Relaxed point defects in Ga2Se3 (Cc)

Each is one defect in a periodic cell, named by the atoms that it adds and removes. Nearby atoms may have rearranged, and its site needn't be the most stable one. Unless it was free, the lattice is the bulk crystal's, which may come from another functional.

One interstitial N atom (Ga28NSe42, net moment 1 μB), relaxed in r2SCAN with the lattice free:
71
Lattice="-0.0477 -11.9088 -0.0752 11.3915 0.0863 6.4508 -0.7844 -17.7854 12.5922" pbc="T T T"
Se 3.387 -9.031 2.324
Se 0.131 -6.958 2.308
Se 3.528 -1.047 2.277
Se 0.115 -14.954 2.382
Se 0.258 -10.986 2.359
Se 3.656 -5.027 2.395
Ga 2.324 -6.967 3.105
Ga 5.67 -9.116 3.244
Ga 2.535 -2.974 3.164
N 5.509 -9.521 5.095
Se 2.302 -10.956 5.437
Se 2.463 -14.832 5.546
Se 5.923 -12.844 5.513
Se 5.9 -4.848 5.521
Se 9.077 -10.702 5.581
Se 2.62 -6.916 5.554
Se 9.467 -6.737 5.704
Se 9.227 -2.796 5.703
Ga 4.563 -10.874 6.027
Se 6.068 -8.09 6.065
Ga 1.264 -16.862 6.233
Ga 4.827 -14.847 6.313
Ga 1.485 -8.961 6.332
Ga 11.281 -10.793 6.378
Ga 8.073 -4.836 6.404
Ga 8.338 -8.737 6.634
Se 1.427 -12.869 8.533
Se 4.939 -10.876 8.531
Se 4.856 -18.794 8.606
Se 8.145 -12.84 8.641
Se 1.453 -20.843 8.717
Se 1.556 -16.893 8.67
Se 8.293 -16.816 8.777
Se 4.794 -14.861 8.767
Se 8.28 -8.923 9.039
Ga 3.826 -20.803 9.385
Ga 0.219 -18.817 9.411
Ga 0.447 -14.814 9.412
Ga 3.611 -12.793 9.379
Ga 7.044 -18.779 9.541
Ga 7.152 -14.768 9.53
Ga 10.307 -12.828 9.535
Ga 10.633 -8.83 9.686
Se 0.389 -22.704 11.704
Se 3.752 -16.782 11.731
Se 0.348 -26.657 11.783
Se 3.857 -24.662 11.755
Se 3.786 -20.704 11.839
Se 0.49 -18.694 11.848
Se 10.473 -16.764 11.839
Se 7.134 -10.857 11.864
Se 7.243 -18.714 11.954
Se 7.113 -14.738 11.991
Se 10.602 -12.781 11.973
Se 10.51 -8.778 12.119
Ga 2.715 -26.722 12.483
Ga 2.564 -22.726 12.551
Ga -0.589 -20.767 12.595
Ga 6.133 -20.805 12.64
Ga 5.898 -16.775 12.653
Ga 9.48 -14.828 12.728
Ga 9.301 -10.843 12.745
Se 9.442 -18.778 14.985
Se 5.945 -24.893 15.136
Se 9.504 -22.846 15.106
Se 6.11 -20.885 15.09
Se 6.204 -16.909 15.06
Se 9.465 -14.865 15.185
Ga 8.475 -20.741 15.84
Ga 4.907 -18.862 15.755
Ga 8.164 -24.788 15.895
